Relaxed structures from a DFT study of As on N's site at the threading mixed (a+c) dislocation in GaN (P63mc)

They can include metastable forms and reference structures, such as a clean host or a free molecule. Learned potentials proposed many of the starting structures, and made any amorphous part.

The defect in the dipole's cell (AsGa336N335, charge -2), relaxed in r2SCAN:
672
Lattice="19.2073 -19.3712 2.4399 18.9034 19.3712 -3.2153 0 0 10.3674" pbc="T T T"
N 21.724 9.213 -1.758
N 16.992 11.995 -1.829
N 23.362 11.989 -1.765
N 20.202 11.98 -1.72
Ga 13.7 10.15 -1.585
N 15.661 14.844 -1.637
N 18.837 14.765 -1.571
N 21.985 14.758 -1.588
Ga 28.048 7.442 -1.493
Ga 26.46 10.156 -1.353
N 20.685 17.541 -1.371
N 17.524 17.591 -1.351
Ga 16.906 10.126 -1.26
Ga 15.377 12.96 -1.266
Ga 24.92 7.419 -1.191
Ga 23.312 10.154 -1.158
Ga 24.957 12.911 -1.158
Ga 26.625 4.709 -1.125
Ga 18.552 7.357 -1.135
Ga 21.763 7.388 -1.077
Ga 20.128 10.133 -1.124
Ga 18.605 12.902 -1.074
Ga 21.799 12.905 -1.052
Ga 20.333 4.618 -0.917
Ga 23.51 4.649 -0.943
Ga 17.268 15.711 -0.89
Ga 20.429 15.676 -0.87
Ga 28.593 2.07 -0.807
Ga 22.288 1.871 -0.652
Ga 25.444 1.918 -0.718
Ga 35.412 1.066 -0.552
Ga 32.214 1.274 -0.585
Ga 19.131 1.831 -0.637
Ga 19.133 18.462 -0.646
Ga 30.349 -0.558 -0.516
Ga 27.323 -0.789 -0.405
N 7.089 4.631 -0.279
N 32.572 4.795 -0.338
Ga 12.855 0.541 -0.126
Ga 34.177 3.801 -0.077
N 10.364 4.567 -0.117
N 8.856 7.369 -0.087
Ga 29.315 -3.479 0.047
Ga 9.896 0.841 0.04
N 10.51 10.155 0.032
Ga 3.598 0.923 0.085
Ga 6.754 0.912 0.059
N 12.124 7.305 0.201
Ga 16.78 -3.795 0.312
Ga 5.456 3.693 0.276
Ga 8.665 3.663 0.334
N 29.566 4.789 0.287
N 13.735 4.4 0.408
Ga 7.208 6.459 0.443
N 27.988 7.465 0.447
N 13.74 10.14 0.394
Ga 11.937 3.576 0.558
Ga 10.431 6.409 0.626
N 15.339 7.276 0.588
N 26.415 10.179 0.591
Ga 31.294 -6.407 0.657
N 12.208 -4.776 0.737
Ga 31.201 4.057 0.748
N 16.929 10.127 0.709
N 15.399 12.973 0.705
Ga 15.395 -6.587 0.839
N 26.599 4.687 0.817
N 18.57 7.335 0.829
N 24.898 7.416 0.755
Ga 12.083 9.199 0.832
N 20.127 10.137 0.833
N 23.29 10.165 0.792
N 24.911 12.944 0.79
N 10.65 -7.442 0.9
N 17.125 4.507 0.922
Ga 29.613 6.592 0.904
N 21.764 7.377 0.877
N 18.595 12.922 0.886
N 21.771 12.929 0.902
N 20.357 4.587 1.043
N 23.519 4.627 1.008
Ga 13.68 6.292 1.011
Ga 13.731 12.017 1.042
Ga 13.845 -9.273 1.087
N 33.606 -1.545 1.148
N 28.637 2.001 1.146
Ga 28.025 9.266 1.078
N 17.191 15.745 1.064
N 20.372 15.714 1.082
Ga 13.846 -4.059 1.193
N 25.473 1.883 1.24
Ga 15.285 9.172 1.189
N 7.566 -7.394 1.256
Ga 12.281 -6.587 1.348
N 9.244 -4.672 1.285
N 16.002 1.645 1.343
N 19.155 1.787 1.322
N 22.314 1.841 1.305
Ga 26.508 6.526 1.323
N 19.082 18.506 1.31
Ga 33.319 -3.444 1.371
N 30.318 -0.551 1.416
N 35.402 1.088 1.405
N 32.232 1.364 1.355
Ga 28.204 3.828 1.411
Ga 16.955 6.404 1.403
Ga 18.513 9.208 1.42
Ga 24.887 9.245 1.358
Ga 16.942 11.995 1.396
Ga 10.698 -9.246 1.516
N 6.195 -4.614 1.524
N 27.332 -0.832 1.545
Ga 23.374 6.481 1.524
Ga 21.723 9.227 1.473
Ga 20.171 11.982 1.508
Ga 23.354 11.99 1.469
Ga 15.489 14.824 1.533
N 11.212 -1.99 1.572
N 21.053 -0.957 1.635
N 24.204 -0.916 1.584
Ga 15.587 3.522 1.57
Ga 20.19 6.456 1.552
Ga 21.936 14.748 1.641
Ga 18.744 14.755 1.643
N 8.082 -1.854 1.703
N 14.759 -1.365 1.7
N 17.886 -1.049 1.71
Ga 18.802 3.66 1.735
Ga 25.135 3.736 1.673
Ga 9.175 -6.51 1.799
N 4.934 -1.833 1.795
N 12.834 0.568 1.803
Ga 21.992 3.703 1.759
Ga 10.843 -3.826 1.864
N 22.973 -3.706 1.894
N 26.133 -3.671 1.88
Ga 35.233 -0.796 1.855
Ga 32.14 -0.584 1.932
N 34.149 3.883 1.857
Ga 17.463 17.547 1.888
Ga 20.633 17.52 1.856
N 19.84 -3.744 1.997
N 29.309 -3.533 1.991
N 3.62 0.945 2.041
N 6.777 0.938 2.013
N 9.909 0.879 1.991
Ga 23.952 0.954 2.014
Ga 27.134 1.036 1.955
Ga 30.339 1.41 2.014
N 23.086 -14.723 2.137
N 24.787 -6.468 2.112
Ga 17.658 0.839 2.092
Ga 20.791 0.917 2.057
N 19.929 -14.698 2.218
N 24.827 -11.978 2.24
N 23.258 -9.23 2.236
N 21.601 -6.487 2.161
N 28.027 -6.43 2.215
N 16.755 -3.878 2.248
Ga 7.791 -3.711 2.158
Ga 14.654 0.582 2.244
Ga 33.856 2.025 2.172
N 5.476 3.713 2.233
N 21.636 -11.975 2.273
N 26.472 -9.219 2.273
Ga 4.672 -3.691 2.293
Ga 22.688 -1.836 2.342
Ga 25.849 -1.793 2.302
Ga 29.009 -1.676 2.266
N 8.694 3.693 2.297
N 16.797 -14.64 2.421
N 18.479 -11.962 2.449
N 20.086 -9.246 2.355
N 18.461 -6.536 2.365
Ga 19.536 -1.878 2.419
Ga 12.883 -1.397 2.409
Ga 9.721 -1.003 2.398
N 7.218 6.465 2.402
Ga 16.384 -2.032 2.527
Ga 3.384 -0.92 2.532
Ga 6.546 -0.93 2.476
N 11.968 3.594 2.514
Ga 19.646 -18.434 2.577
N 16.934 -9.253 2.628
N 31.365 -6.42 2.627
Ga 24.604 -4.59 2.599
Ga 27.821 -4.514 2.646
N 31.077 3.784 2.566
N 10.464 6.419 2.592
Ga 21.455 -4.623 2.657
Ga 11.57 1.703 2.717
Ga 5.229 1.848 2.734
Ga 8.398 1.817 2.736
Ga 21.494 -15.677 2.751
N 15.337 -11.93 2.777
Ga 23.221 -7.375 2.807
Ga 26.423 -7.339 2.83
N 15.335 -6.558 2.777
Ga 18.371 -4.682 2.847
Ga 2.068 1.851 2.772
N 29.547 6.539 2.842
N 12.115 9.181 2.806
Ga 18.367 -15.641 2.879
Ga 23.226 -12.908 2.855
Ga 21.693 -10.151 2.931
Ga 24.866 -10.132 2.885
Ga 20.077 -7.41 2.938
Ga 7.101 4.602 2.944
Ga 32.68 4.694 2.908
Ga 20.072 -12.907 2.959
Ga 28.073 -10.134 2.993
N 13.786 -9.239 3.027
Ga 29.654 -7.311 3.047
N 13.725 -3.775 3.011
N 13.743 6.295 2.989
N 27.975 9.239 3.018
N 13.727 12.057 3.003
Ga 18.55 -10.16 3.127
Ga 10.366 4.53 3.097
Ga 8.835 7.351 3.132
Ga 16.942 -12.877 3.205
N 12.205 -11.894 3.223
Ga 16.963 -7.439 3.238
N 15.315 9.175 3.161
N 12.216 -6.527 3.287
Ga 15.313 -4.721 3.332
Ga 31.417 -4.55 3.294
N 33.152 -3.542 3.332
N 28.102 3.741 3.349
N 26.452 6.485 3.266
N 24.86 9.229 3.304
Ga 10.443 10.125 3.259
N 16.983 6.385 3.369
Ga 12.083 7.3 3.412
N 18.53 9.205 3.382
N 21.72 9.216 3.425
N 16.964 12.017 3.364
N 23.356 11.992 3.419
Ga 15.413 -10.142 3.465
N 10.64 -9.209 3.457
N 15.541 3.524 3.514
Ga 29.707 4.738 3.534
N 20.181 6.433 3.509
N 23.34 6.45 3.474
N 20.191 11.988 3.464
N 15.552 14.908 3.499
Ga 13.833 -12.801 3.626
N 25.067 3.685 3.619
Ga 13.767 4.427 3.642
Ga 13.677 10.183 3.617
N 18.791 14.78 3.596
N 21.968 14.762 3.592
Ga 13.84 -7.447 3.683
N 9.114 -6.465 3.742
N 18.764 3.627 3.694
N 21.941 3.662 3.713
Ga 28.047 7.442 3.691
N 10.744 -3.74 3.798
N 35.145 -0.803 3.797
Ga 15.299 7.306 3.8
Ga 26.459 10.157 3.83
N 20.671 17.545 3.81
N 17.503 17.598 3.842
Ga 12.267 -10.112 3.889
N 32.099 -0.589 3.864
N 27.065 0.982 3.914
Ga 16.894 10.143 3.926
Ga 15.347 13.021 3.921
Ga 12.356 -4.73 3.984
N 17.61 0.796 4.042
N 20.735 0.868 4.011
N 23.884 0.905 3.969
N 30.28 1.321 3.954
Ga 18.548 7.363 4.048
Ga 24.919 7.42 3.992
Ga 23.309 10.156 4.025
Ga 24.954 12.912 4.025
Ga 10.714 -7.421 4.145
N 7.721 -3.66 4.103
N 33.847 2.089 4.119
Ga 17.082 4.566 4.134
Ga 26.625 4.708 4.059
Ga 21.761 7.39 4.107
Ga 20.122 10.138 4.058
Ga 18.593 12.916 4.11
Ga 21.794 12.908 4.133
N 4.613 -3.65 4.243
N 28.93 -1.746 4.228
N 14.616 0.552 4.178
Ga 23.509 4.648 4.241
N 22.624 -1.886 4.296
N 25.779 -1.842 4.26
Ga 33.482 -1.75 4.343
N 12.827 -1.324 4.344
Ga 20.332 4.62 4.266
Ga 17.214 15.721 4.31
Ga 20.408 15.679 4.306
N 19.478 -1.934 4.373
N 9.661 -0.951 4.357
N 6.488 -0.883 4.431
Ga 28.591 2.068 4.378
N 19.663 -18.406 4.535
Ga 7.587 -7.393 4.498
Ga 9.269 -4.696 4.53
N 16.378 -2.112 4.477
N 3.331 -0.877 4.485
Ga 19.13 1.833 4.547
Ga 22.287 1.871 4.532
Ga 25.445 1.913 4.465
Ga 19.122 18.464 4.545
N 21.385 -4.669 4.607
N 24.53 -4.635 4.554
N 27.683 -4.598 4.598
Ga 35.351 0.978 4.623
Ga 32.204 1.241 4.598
Ga 15.98 1.726 4.564
N 21.506 -15.656 4.704
Ga 30.319 -0.561 4.682
N 11.507 1.786 4.674
N 2.021 1.893 4.725
N 5.187 1.889 4.688
N 8.359 1.864 4.691
N 18.362 -15.616 4.828
N 23.226 -12.898 4.809
N 24.854 -10.142 4.841
N 23.178 -7.401 4.761
N 26.384 -7.379 4.791
N 18.284 -4.743 4.79
Ga 6.176 -4.626 4.761
Ga 11.158 -2.074 4.807
Ga 24.185 -0.885 4.813
Ga 27.317 -0.811 4.778
N 32.576 4.782 4.844
N 20.057 -12.894 4.907
N 21.667 -10.155 4.881
N 20.02 -7.434 4.885
Ga 8.045 -1.884 4.931
Ga 14.731 -1.28 4.939
Ga 17.867 -0.987 4.933
Ga 21.033 -0.919 4.862
N 7.085 4.629 4.905
N 28.065 -10.17 4.956
N 29.593 -7.432 4.994
N 30.775 -4.675 5.016
Ga 4.893 -1.852 5.023
N 16.912 -12.854 5.146
N 18.509 -10.161 5.07
Ga 22.946 -3.676 5.126
Ga 26.09 -3.642 5.114
Ga 29.235 -3.576 5.14
Ga 12.853 0.542 5.057
Ga 34.175 3.775 5.103
N 10.363 4.57 5.068
N 8.852 7.367 5.098
N 16.889 -7.472 5.18
Ga 19.828 -3.705 5.232
Ga 9.893 0.842 5.224
Ga 6.749 0.912 5.242
N 10.492 10.154 5.228
Ga 18.13 -17.478 5.304
Ga 24.764 -6.441 5.336
N 15.19 -4.814 5.268
Ga 3.587 0.921 5.27
Ga 23.114 -14.754 5.367
N 15.356 -10.157 5.405
Ga 21.6 -6.463 5.393
Ga 27.971 -6.401 5.426
N 12.124 7.316 5.385
Ga 19.969 -14.746 5.457
Ga 21.661 -11.99 5.508
Ga 24.833 -11.987 5.467
Ga 23.262 -9.221 5.467
Ga 26.453 -9.211 5.494
Ga 16.777 -3.795 5.496
Ga 5.452 3.692 5.46
Ga 8.664 3.664 5.518
N 29.57 4.784 5.471
N 13.768 -12.832 5.564
Ga 20.112 -9.239 5.592
N 13.763 -7.482 5.622
Ga 18.483 -6.509 5.606
N 13.733 4.406 5.591
Ga 7.206 6.458 5.628
N 27.99 7.462 5.631
N 13.721 10.207 5.585
Ga 16.866 -14.702 5.662
Ga 18.528 -11.985 5.689
Ga 31.158 -6.453 5.714
Ga 11.936 3.579 5.742
N 12.205 -10.138 5.828
Ga 10.432 6.414 5.809
N 15.331 7.294 5.771
N 26.418 10.177 5.774
Ga 16.982 -9.266 5.87
N 12.206 -4.776 5.921
Ga 31.205 4.044 5.932
N 24.899 7.414 5.938
N 16.927 10.136 5.89
N 15.405 13.028 5.894
Ga 15.405 -11.969 6.019
Ga 15.393 -6.587 6.023
N 26.599 4.686 6
N 18.568 7.338 6.012
Ga 12.083 9.219 6.013
N 20.131 10.128 6.015
N 23.293 10.161 5.975
N 24.917 12.941 5.974
N 10.649 -7.442 6.084
N 17.122 4.512 6.105
Ga 29.616 6.588 6.087
N 21.765 7.374 6.06
N 18.616 12.912 6.07
N 21.782 12.924 6.086
N 20.356 4.587 6.226
N 23.519 4.625 6.192
Ga 13.679 6.3 6.194
Ga 13.664 12.153 6.206
Ga 13.844 -9.273 6.271
N 33.553 -1.562 6.271
N 28.639 2 6.33
Ga 28.028 9.263 6.261
N 17.4 15.745 6.253
N 20.451 15.716 6.258
N 7.563 -7.393 6.44
Ga 13.845 -4.059 6.378
N 25.473 1.882 6.422
Ga 15.271 9.204 6.365
Ga 12.275 -11.937 6.466
Ga 12.279 -6.587 6.531
N 9.241 -4.672 6.469
N 32.224 1.375 6.533
N 16.001 1.646 6.526
N 19.154 1.788 6.505
N 22.313 1.841 6.488
Ga 26.51 6.525 6.506
Ga 24.889 9.242 6.541
N 19.129 18.521 6.496
N 30.316 -0.546 6.612
N 35.385 1.076 6.571
Ga 28.205 3.828 6.594
Ga 16.95 6.412 6.585
Ga 18.511 9.21 6.602
Ga 16.939 12.003 6.568
Ga 10.697 -9.246 6.7
N 6.189 -4.612 6.707
N 27.326 -0.835 6.724
Ga 20.188 6.457 6.735
Ga 23.374 6.479 6.707
Ga 21.726 9.222 6.656
Ga 20.182 11.967 6.689
Ga 23.362 11.984 6.652
N 11.211 -1.989 6.755
N 21.052 -0.957 6.818
N 24.203 -0.916 6.767
Ga 15.588 3.524 6.754
Ga 18.863 14.738 6.834
Ga 21.983 14.742 6.825
Ga 15.702 14.863 6.774
Ga 33.297 -3.406 6.916
N 8.079 -1.853 6.886
N 14.758 -1.364 6.884
N 17.885 -1.049 6.894
Ga 18.801 3.661 6.919
Ga 21.991 3.703 6.942
Ga 25.135 3.735 6.856
Ga 9.174 -6.509 6.982
Ga 10.841 -3.825 7.047
N 4.927 -1.831 6.977
Ga 35.187 -0.82 7.046
N 12.833 0.569 6.987
N 34.15 3.881 7.038
Ga 20.663 17.52 7.038
Ga 17.503 17.56 7.044
N 22.971 -3.706 7.08
N 26.134 -3.667 7.075
N 29.27 -3.529 7.092
Ga 32.14 -0.59 7.123
Ga 27.133 1.038 7.136
N 19.84 -3.744 7.182
N 3.616 0.946 7.224
N 6.774 0.938 7.196
N 9.908 0.88 7.175
Ga 20.791 0.917 7.241
Ga 23.951 0.954 7.198
Ga 30.344 1.421 7.205
N 18.071 -17.444 7.253
N 23.079 -14.727 7.321
N 21.598 -6.488 7.345
N 24.779 -6.467 7.295
Ga 7.788 -3.71 7.341
Ga 17.658 0.839 7.276
N 19.914 -14.715 7.404
N 24.823 -11.981 7.424
N 23.254 -9.233 7.421
N 28.005 -6.42 7.395
Ga 31.12 -4.29 7.418
N 16.755 -3.879 7.432
Ga 28.997 -1.657 7.44
Ga 14.654 0.583 7.428
Ga 33.856 2.021 7.358
N 5.476 3.716 7.417
N 21.63 -11.982 7.458
N 20.084 -9.248 7.539
N 26.466 -9.219 7.457
N 18.46 -6.537 7.549
Ga 4.664 -3.691 7.473
Ga 22.687 -1.836 7.527
Ga 25.844 -1.789 7.493
N 8.693 3.694 7.48
N 16.79 -14.654 7.603
N 18.475 -11.968 7.633
Ga 19.535 -1.878 7.603
Ga 12.882 -1.396 7.592
Ga 9.719 -1.003 7.582
N 7.224 6.473 7.587
N 31.239 -6.369 7.668
Ga 16.383 -2.032 7.711
Ga 3.377 -0.92 7.715
Ga 6.543 -0.93 7.659
N 11.967 3.594 7.698
Ga 19.628 -18.445 7.765
N 16.933 -9.256 7.812
Ga 21.455 -4.623 7.842
Ga 24.603 -4.59 7.784
Ga 27.811 -4.518 7.84
N 31.077 3.787 7.752
N 10.465 6.421 7.775
Ga 21.486 -15.683 7.936
Ga 11.569 1.703 7.9
Ga 5.228 1.85 7.917
Ga 8.397 1.818 7.919
Ga 23.223 -12.911 8.039
N 15.338 -11.935 7.961
Ga 23.217 -7.376 7.992
Ga 26.416 -7.339 8.013
N 15.335 -6.559 7.961
Ga 18.37 -4.683 8.031
Ga 2.065 1.853 7.957
N 29.549 6.541 8.025
N 12.125 9.177 7.986
Ga 18.348 -15.67 8.061
Ga 20.065 -12.917 8.142
Ga 21.69 -10.155 8.115
Ga 24.863 -10.133 8.069
Ga 20.076 -7.412 8.122
Ga 7.103 4.607 8.128
Ga 32.682 4.693 8.091
Ga 28.066 -10.136 8.182
N 13.787 -9.242 8.211
Ga 29.654 -7.294 8.224
N 13.727 -3.777 8.195
N 13.744 6.292 8.173
N 27.977 9.239 8.202
N 13.778 12.009 8.195
Ga 18.549 -10.164 8.31
Ga 10.365 4.532 8.28
Ga 8.843 7.363 8.316
N 15.335 9.155 8.338
Ga 16.94 -12.888 8.388
N 12.208 -11.899 8.406
Ga 16.963 -7.442 8.422
Ga 10.473 10.159 8.432
N 12.218 -6.529 8.47
Ga 15.314 -4.722 8.515
N 28.104 3.744 8.532
N 26.453 6.486 8.45
N 24.862 9.228 8.487
Ga 15.414 -10.147 8.649
N 10.642 -9.211 8.641
N 33.895 -3.131 8.639
N 16.989 6.378 8.551
Ga 12.083 7.298 8.593
N 18.54 9.196 8.564
N 15.542 3.522 8.698
Ga 29.707 4.742 8.718
N 20.185 6.43 8.692
N 23.342 6.449 8.658
Ga 13.835 -12.811 8.808
N 25.066 3.688 8.802
Ga 13.767 4.424 8.824
Ga 13.841 -7.45 8.866
N 9.117 -6.467 8.925
N 18.766 3.625 8.878
N 21.942 3.661 8.896
N 10.749 -3.741 8.981
N 35.278 -0.645 8.987
Ga 15.306 7.294 8.98
Ga 12.269 -10.116 9.072
N 32.154 -0.548 9.06
N 27.061 0.995 9.094
N 30.289 1.335 9.142
Ga 12.359 -4.732 9.167
N 17.611 0.795 9.225
N 20.736 0.867 9.194
N 23.886 0.905 9.153
Ga 10.717 -7.424 9.329
N 7.733 -3.66 9.285
N 33.862 2.122 9.311
Ga 17.084 4.562 9.318
N 4.643 -3.649 9.422
N 25.791 -1.837 9.447
N 28.923 -1.699 9.389
N 14.617 0.552 9.361
N 22.631 -1.887 9.48
N 12.829 -1.324 9.527
N 9.666 -0.951 9.54
N 19.481 -1.934 9.557
Ga 33.655 -1.571 9.566
N 6.499 -0.882 9.614
N 19.657 -18.404 9.719
Ga 7.592 -7.396 9.681
Ga 9.276 -4.698 9.713
N 24.564 -4.63 9.739
N 16.38 -2.113 9.66
N 3.353 -0.873 9.668
Ga 15.982 1.725 9.748
N 21.398 -4.667 9.791
N 27.791 -4.561 9.8
N 21.506 -15.655 9.888
N 23.19 -7.395 9.946
Ga 6.195 -4.629 9.944
N 11.509 1.785 9.858
N 2.038 1.902 9.909
N 5.196 1.892 9.871
N 8.363 1.864 9.875
N 18.359 -15.619 10.006
N 23.23 -12.895 9.993
N 24.863 -10.133 10.026
N 26.416 -7.359 9.977
N 18.289 -4.742 9.974
Ga 11.161 -2.075 9.99
Ga 21.037 -0.92 10.046
Ga 24.19 -0.885 9.999
N 20.058 -12.894 10.09
N 21.671 -10.153 10.064
N 28.083 -10.147 10.145
N 20.026 -7.433 10.069
As 31.571 -4.219 10.089
Ga 8.052 -1.885 10.114
Ga 14.732 -1.281 10.122
Ga 17.87 -0.988 10.117
N 29.684 -7.357 10.206
Ga 4.908 -1.853 10.206
N 16.913 -12.855 10.329
N 18.511 -10.161 10.254
Ga 22.964 -3.676 10.309
Ga 26.134 -3.636 10.296
N 16.892 -7.471 10.364
Ga 19.835 -3.706 10.416
Ga 18.116 -17.484 10.479
Ga 24.781 -6.437 10.522
N 15.192 -4.814 10.452
Ga 23.114 -14.752 10.551
Ga 19.966 -14.747 10.637
N 15.358 -10.157 10.589
Ga 21.607 -6.462 10.577
Ga 28.016 -6.386 10.62
N 13.77 -12.833 10.747
Ga 21.663 -11.989 10.691
Ga 24.836 -11.982 10.65
Ga 23.267 -9.218 10.65
Ga 26.464 -9.199 10.68
Ga 16.866 -14.703 10.845
Ga 20.114 -9.238 10.776
N 13.765 -7.482 10.806
Ga 18.486 -6.509 10.789
Ga 18.529 -11.985 10.872
N 12.206 -10.138 11.011
Ga 16.983 -9.266 11.054
Ga 15.406 -11.97 11.202
Ga 12.277 -11.937 11.649
N 18.117 -17.391 12.432
